Relaxed structures from a DFT study of the gas-phase reaction HfI4 + Si(OCH3)(OSiH3)3 → Hf(CH3O)I3 + SiI(OSiH3)3; second reactant: a molecular model of a methoxy group, surface modeled: silica

They can include metastable forms and fragments. Learned potentials proposed many of the starting structures.

A free molecule (9 H, 1 I, 3 O and 4 Si atoms, singlet), relaxed in ωB97X-D3(BJ):
17
pbc="F F F"
Si 0.114 -1.396 -2.705
H 1.429 -0.98 -3.246
H 0.236 -2.727 -2.06
H -0.891 -1.446 -3.792
O -0.409 -0.284 -1.602
Si -0.135 0.034 -0.047
I 2.176 -0.519 0.455
O -1.088 -0.868 0.887
Si -1.016 -1.496 2.413
H -0.4 -0.51 3.336
H -0.213 -2.741 2.401
H -2.405 -1.79 2.834
O -0.362 1.598 0.257
Si 0.549 2.975 0.224
H -0.388 4.121 0.175
H 1.42 2.977 -0.977
H 1.383 3.051 1.447

The reactants' complex (1 C, 12 H, 1 Hf, 4 I, 4 O and 4 Si atoms, singlet), relaxed in ωB97X-D3(BJ):
26
pbc="F F F"
Hf -0.009 -2.482 -0.235
I 1.837 -4.404 -0.407
I -0.042 -1.861 -2.915
I 0.113 -2.209 2.51
I -2.427 -3.638 -0.23
C 2.8 -0.709 0.332
H 3.36 -1.445 -0.256
H 2.806 -0.986 1.396
H 3.226 0.294 0.19
O 1.438 -0.72 -0.142
Si 0.386 0.556 -0.027
O 0.505 1.557 -1.257
Si -0.084 1.924 -2.764
H 0.832 1.404 -3.799
H -0.148 3.404 -2.833
H -1.445 1.357 -2.901
O 0.566 1.34 1.348
Si -0.116 1.543 2.847
H -0.219 3.006 3.066
H -1.469 0.94 2.847
H 0.754 0.935 3.873
O -0.978 -0.373 -0.085
Si -2.618 0.033 -0.134
H -2.616 1.518 -0.074
H -3.27 -0.538 1.057
H -3.183 -0.446 -1.406
